Relaxed structures: I4/mcm Hf2Si(001) on Fm-3m GeTe(100)

2 cells of Hf2Si(001) on 5 of GeTe(100), with [1-10] along [01-3]; the film is strained by +1.7% and +1.7% in the plane and −0.7% along its normal. The learned potential PET-MAD placed the film on the substrate, for up to three pairs of terminations. DFT then relaxed up to 6 Å on each side of the interface, with the rest of the substrate held and the rest of the film rigid, and the same atoms of each slab alone.

The interface (40 Ge, 40 Hf, 20 Si and 40 Te atoms), relaxed in r2SCAN+rVV10:
140
Lattice="4.2036 8.4071 0 -8.4071 4.2036 0 0 0 48" pbc="T T F"
Te -4.203 4.084 6.685
Te 0.001 4.084 6.685
Te -4.203 8.287 6.685
Te 0.001 8.288 6.685
Te -4.203 12.491 6.685
Ge -2.101 2.268 6.857
Ge -6.304 6.472 6.857
Ge -2.101 6.472 6.857
Ge 2.103 6.472 6.857
Ge -2.101 10.676 6.857
Ge -0.004 0.092 9.52
Ge -4.208 4.295 9.52
Ge -0.004 4.295 9.52
Ge -4.208 8.499 9.52
Ge -0.004 8.499 9.52
Te -2.101 2.001 9.639
Te -6.305 6.205 9.639
Te -2.101 6.205 9.639
Te 2.102 6.205 9.639
Te -2.101 10.408 9.639
Te 0 0 12.662
Ge -2.102 2.102 12.662
Te -4.204 4.204 12.662
Te 0 4.204 12.662
Ge -6.305 6.305 12.662
Ge -2.102 6.305 12.662
Ge 2.102 6.305 12.662
Te -4.204 8.407 12.662
Te 0 8.407 12.662
Ge -2.102 10.509 12.662
Ge 0 0 15.634
Te -2.102 2.102 15.634
Ge -4.204 4.204 15.634
Ge 0 4.204 15.634
Te -6.305 6.305 15.634
Te -2.102 6.305 15.634
Te 2.102 6.305 15.634
Ge -4.204 8.407 15.634
Ge 0 8.407 15.634
Te -2.102 10.509 15.634
Te 0 0 18.607
Ge -2.102 2.102 18.607
Te -4.204 4.204 18.607
Te 0 4.204 18.607
Ge -6.305 6.305 18.607
Ge -2.102 6.305 18.607
Ge 2.102 6.305 18.607
Te -4.204 8.407 18.607
Te 0 8.407 18.607
Ge -2.102 10.509 18.607
Ge 0 0 21.579
Te -2.102 2.102 21.579
Ge -4.204 4.204 21.579
Ge 0 4.204 21.579
Te -6.305 6.305 21.579
Te -2.102 6.305 21.579
Te 2.102 6.305 21.579
Ge -4.204 8.407 21.579
Ge 0 8.407 21.579
Te -2.102 10.509 21.579
Te -0.002 0.008 24.449
Ge -2.111 2.304 24.404
Ge -6.277 6.495 24.396
Ge -2.092 6.486 24.393
Ge 2.111 6.508 24.398
Te -0.013 8.412 24.449
Ge -2.086 10.725 24.408
Te -0.015 4.196 24.453
Te -4.202 8.4 24.451
Te -4.212 4.211 24.576
Ge -0.043 0.089 27.801
Te -2.165 2.12 27.77
Ge 0.063 4.317 27.794
Te -2.027 6.316 27.776
Te -6.215 6.46 27.778
Ge 0.023 8.454 27.797
Ge -4.204 8.56 27.799
Te -2.159 10.674 27.773
Te 2.114 6.4 27.958
Ge -4.196 4.296 28.911
Hf -1.705 4.031 30.067
Hf 1.772 3.997 30.107
Hf -6.688 4.563 30.075
Hf -0.294 6.739 30.108
Hf -3.931 6.792 30.07
Hf 2.443 8.804 30.116
Hf -0.259 10.216 30.073
Hf -3.894 10.273 30.114
Si 0.008 2.199 31.256
Si -2.095 8.502 31.256
Si -4.196 4.301 31.356
Si 2.108 6.399 31.415
Hf -2.474 2.461 32.577
Hf 0.255 4.692 32.609
Hf -2.356 6.021 32.576
Hf -5.917 6.139 32.577
Hf 3.964 8.109 32.609
Hf 0.401 8.255 32.609
Hf -4.59 8.751 32.609
Hf -1.832 10.985 32.578
Si 0.007 2.198 33.879
Si -4.196 4.299 33.908
Si 2.109 6.4 33.903
Si -2.095 8.503 33.879
Hf 1.846 3.904 35.165
Hf -1.7 4.036 35.164
Hf -6.692 4.565 35.164
Hf -0.387 6.667 35.164
Hf -3.932 6.794 35.164
Hf 2.374 8.896 35.164
Hf -0.255 10.21 35.165
Hf -3.802 10.342 35.164
Si 0.007 2.197 36.444
Si -4.197 4.299 36.444
Si 2.109 6.401 36.444
Si -2.094 8.502 36.444
Hf -2.492 2.453 37.742
Hf 0.264 4.697 37.739
Hf -2.351 6.005 37.739
Hf -5.903 6.144 37.736
Hf 3.954 8.107 37.739
Hf 0.402 8.246 37.736
Hf -4.593 8.759 37.742
Hf -1.838 11.002 37.739
Si 0.008 2.198 38.994
Si -4.198 4.301 38.993
Si 2.108 6.403 38.993
Si -2.093 8.503 38.994
Hf -1.75 3.94 40.294
Hf 1.752 3.953 40.294
Hf -6.644 4.661 40.299
Hf -3.84 6.749 40.297
Hf -0.338 6.763 40.299
Hf 2.465 8.851 40.297
Hf -3.852 10.245 40.294
Hf -0.35 10.259 40.294
Si 0.009 2.199 41.418
Si -4.195 4.302 41.419
Si 2.11 6.404 41.419
Si -2.093 8.504 41.418

The strained slab of I4/mcm Hf2Si(001) alone (40 Hf and 20 Si atoms), relaxed in r2SCAN+rVV10:
60
Lattice="4.2036 8.4071 0 -8.4071 4.2036 0 0 0 25.6" pbc="T T F"
Hf 1.831 3.907 7.168
Hf -1.708 4.022 7.169
Hf -6.686 4.573 7.167
Hf -0.381 6.675 7.167
Hf -3.923 6.785 7.169
Hf 2.382 8.887 7.169
Hf -0.271 10.213 7.168
Hf -3.809 10.327 7.169
Si 0.005 2.194 8.282
Si -4.198 4.296 8.282
Si 2.107 6.398 8.282
Si -2.096 8.499 8.282
Hf -2.49 2.458 9.603
Hf 0.269 4.69 9.603
Hf -2.359 6.004 9.603
Hf -5.906 6.135 9.603
Hf 3.946 8.106 9.602
Hf 0.399 8.236 9.603
Hf -4.592 8.763 9.602
Hf -1.833 10.995 9.603
Si 0.005 2.195 10.92
Si -4.198 4.295 10.92
Si 2.107 6.397 10.92
Si -2.097 8.5 10.92
Hf 1.845 3.901 12.189
Hf -1.702 4.033 12.188
Hf -6.694 4.562 12.188
Hf -0.389 6.663 12.188
Hf -3.934 6.791 12.188
Hf 2.372 8.892 12.188
Hf -0.257 10.207 12.189
Hf -3.804 10.338 12.188
Si 0.005 2.194 13.468
Si -4.199 4.296 13.468
Si 2.107 6.398 13.468
Si -2.096 8.499 13.468
Hf -2.494 2.45 14.766
Hf 0.262 4.693 14.763
Hf -2.353 6.002 14.762
Hf -5.905 6.141 14.76
Hf 3.952 8.103 14.762
Hf 0.4 8.243 14.76
Hf -4.595 8.755 14.766
Hf -1.84 10.999 14.763
Si 0.006 2.194 16.017
Si -4.2 4.298 16.017
Si 2.106 6.4 16.017
Si -2.095 8.5 16.017
Hf -1.752 3.937 17.318
Hf 1.75 3.95 17.318
Hf -6.646 4.658 17.323
Hf -3.842 6.746 17.321
Hf -0.34 6.76 17.323
Hf 2.463 8.848 17.321
Hf -3.854 10.242 17.318
Hf -0.352 10.255 17.318
Si 0.007 2.196 18.442
Si -4.197 4.299 18.443
Si 2.108 6.401 18.443
Si -2.095 8.501 18.442

The interface (40 Ge, 40 Hf, 20 Si and 40 Te atoms), relaxed in r2SCAN+rVV10:
140
Lattice="4.2036 8.4071 0 -8.4071 4.2036 0 0 0 50.4" pbc="T T F"
Te -4.203 4.084 7.673
Te 0.001 4.084 7.673
Te -4.203 8.287 7.673
Te 0.001 8.288 7.673
Te -4.203 12.491 7.673
Ge -2.101 2.268 7.845
Ge -6.304 6.472 7.845
Ge -2.101 6.472 7.845
Ge 2.103 6.472 7.845
Ge -2.101 10.676 7.845
Ge -0.004 0.092 10.508
Ge -4.208 4.295 10.508
Ge -0.004 4.295 10.508
Ge -4.208 8.499 10.508
Ge -0.004 8.499 10.508
Te -2.101 2.001 10.627
Te -6.305 6.205 10.627
Te -2.101 6.205 10.627
Te 2.102 6.205 10.627
Te -2.101 10.408 10.627
Te 0 0 13.65
Ge -2.102 2.102 13.65
Te -4.204 4.204 13.65
Te 0 4.204 13.65
Ge -6.305 6.305 13.65
Ge -2.102 6.305 13.65
Ge 2.102 6.305 13.65
Te -4.204 8.407 13.65
Te 0 8.407 13.65
Ge -2.102 10.509 13.65
Ge 0 0 16.622
Te -2.102 2.102 16.622
Ge -4.204 4.204 16.622
Ge 0 4.204 16.622
Te -6.305 6.305 16.622
Te -2.102 6.305 16.622
Te 2.102 6.305 16.622
Ge -4.204 8.407 16.622
Ge 0 8.407 16.622
Te -2.102 10.509 16.622
Te 0 0 19.594
Ge -2.102 2.102 19.594
Te -4.204 4.204 19.594
Te 0 4.204 19.594
Ge -6.305 6.305 19.594
Ge -2.102 6.305 19.594
Ge 2.102 6.305 19.594
Te -4.204 8.407 19.594
Te 0 8.407 19.594
Ge -2.102 10.509 19.594
Ge 0 0 22.567
Te -2.102 2.102 22.567
Ge -4.204 4.204 22.567
Ge 0 4.204 22.567
Te -6.305 6.305 22.567
Te -2.102 6.305 22.567
Te 2.102 6.305 22.567
Ge -4.204 8.407 22.567
Ge 0 8.407 22.567
Te -2.102 10.509 22.567
Ge -2.135 1.881 25.391
Te -4.168 4.178 25.444
Ge 2.085 6.084 25.376
Ge -2.149 10.274 25.401
Te -4.213 12.583 25.437
Te 0.021 4.21 25.454
Ge -2.112 6.081 25.528
Te -4.204 8.388 25.495
Te 0.013 8.401 25.471
Ge -6.306 5.977 25.659
Ge -6.994 5.275 28.263
Ge -2.712 6.286 28.39
Ge 0.204 5.445 28.497
Ge -3.703 10.726 28.502
Te -0.69 2.686 28.813
Te 1.979 7.6 28.901
Te -1.613 8.864 28.974
Te -4.495 4.017 29.081
Te -5.491 8.006 29.68
Ge -3.326 1.801 30.263
Si -7.591 3.946 30.253
Si -1.306 5.871 30.32
Hf 0.434 4.134 31.332
Hf -3.02 7.734 31.322
Hf 0.431 7.713 31.329
Hf -1.689 10.519 31.346
Hf -5.185 10.556 31.312
Hf -0.947 1.433 31.404
Hf -5.778 5.569 31.353
Hf -3.059 4.244 31.512
Si -3.444 1.76 32.707
Si -7.604 3.862 32.673
Si -1.284 5.983 32.705
Si -5.498 8.07 32.676
Hf -1.54 3.457 33.945
Hf -5.121 3.608 33.933
Hf 1.206 5.698 33.873
Hf -3.797 6.242 33.89
Hf -7.326 6.357 33.873
Hf 2.494 8.325 33.91
Hf -1.047 8.46 33.932
Hf -3.674 9.777 33.869
Si -3.412 1.755 35.235
Si -7.614 3.859 35.198
Si -1.295 5.968 35.214
Si -5.505 8.072 35.181
Hf -0.908 1.497 36.465
Hf 0.408 4.126 36.465
Hf -3.142 4.255 36.466
Hf -5.77 5.57 36.465
Hf 3.164 6.357 36.466
Hf 0.535 7.672 36.465
Hf -3.009 7.802 36.465
Hf -1.694 10.431 36.465
Si -7.609 3.863 37.724
Si -1.304 5.964 37.724
Si -3.405 1.761 37.766
Si -5.506 8.066 37.766
Hf 1.063 2.164 39.05
Hf -5.102 3.598 39.048
Hf 1.203 5.7 39.048
Hf -1.038 8.469 39.05
Hf -1.566 3.459 39.051
Hf -3.808 6.228 39.054
Hf 2.498 8.33 39.054
Hf -3.668 9.765 39.051
Si -7.606 3.861 40.263
Si -1.301 5.962 40.263
Si -3.404 1.762 40.381
Si -5.506 8.068 40.381
Hf -0.894 1.406 41.512
Hf 0.399 4.215 41.513
Hf -3.051 4.269 41.513
Hf -5.862 5.56 41.512
Hf -2.996 7.711 41.512
Hf 0.444 7.662 41.512
Hf -1.703 10.521 41.513
Hf -5.153 10.574 41.513
Si -7.603 3.864 42.721
Si -1.298 5.966 42.721

The strained slab of I4/mcm Hf2Si(001) alone (40 Hf and 20 Si atoms), relaxed in r2SCAN+rVV10:
60
Lattice="4.2036 8.4071 0 -8.4071 4.2036 0 0 0 25.6" pbc="T T F"
Si -7.617 3.857 6.556
Si -1.312 5.959 6.556
Hf -0.915 1.436 7.759
Hf 0.395 4.177 7.758
Hf -3.094 4.253 7.759
Hf -5.834 5.563 7.758
Hf -3.017 7.742 7.759
Hf 0.471 7.665 7.758
Hf -1.707 10.482 7.758
Hf -5.196 10.558 7.759
Si -3.413 1.755 8.875
Si -5.514 8.06 8.875
Si -7.617 3.857 8.976
Si -1.311 5.959 8.976
Hf 1.06 2.149 10.214
Hf -1.58 3.463 10.214
Hf -5.121 3.588 10.214
Hf 1.185 5.69 10.214
Hf -3.807 6.228 10.215
Hf 2.498 8.329 10.215
Hf -1.042 8.454 10.214
Hf -3.682 9.768 10.214
Si -3.412 1.755 11.529
Si -7.617 3.856 11.542
Si -1.312 5.958 11.542
Si -5.514 8.06 11.529
Hf -0.917 1.492 12.798
Hf 0.399 4.121 12.798
Hf -3.151 4.25 12.799
Hf -5.779 5.565 12.797
Hf 3.155 6.352 12.799
Hf 0.526 7.667 12.797
Hf -3.019 7.797 12.798
Hf -1.703 10.426 12.798
Si -3.414 1.756 14.099
Si -7.618 3.858 14.056
Si -1.313 5.96 14.056
Si -5.515 8.062 14.099
Hf 1.054 2.159 15.383
Hf -1.575 3.455 15.384
Hf -5.111 3.593 15.381
Hf 1.194 5.695 15.381
Hf -3.817 6.224 15.387
Hf 2.488 8.325 15.387
Hf -1.048 8.464 15.383
Hf -3.677 9.76 15.384
Si -7.615 3.856 16.596
Si -1.31 5.958 16.596
Si -3.413 1.758 16.714
Si -5.515 8.063 16.714
Hf -0.903 1.401 17.845
Hf 0.389 4.211 17.846
Hf -3.06 4.264 17.846
Hf -5.871 5.555 17.845
Hf -3.005 7.706 17.845
Hf 0.435 7.657 17.845
Hf -1.712 10.516 17.846
Hf -5.162 10.569 17.846
Si -7.612 3.86 19.053
Si -1.307 5.961 19.053
